Relaxed structures from a DFT study of Rh7B3 (P63mc)

They can include metastable forms and reference structures, such as a clean host or a free molecule. Learned potentials proposed many of the starting structures, and made any amorphous part.

A crystal (Rh7B3), relaxed in rev-vdW-DF2:
{"group": "P6_3mc", "cell": {"a": 7.473, "c": 4.827}, "sites": [["B", "6c", 0.1891, 0.3782, 0.3335], ["Rh", "2b", "1/3", "2/3", 0.578], ["Rh", "6c", 0.0878, 0.5439, 0.0829], ["Rh", "6c", 0.1229, 0.2459, 0.7282]]}
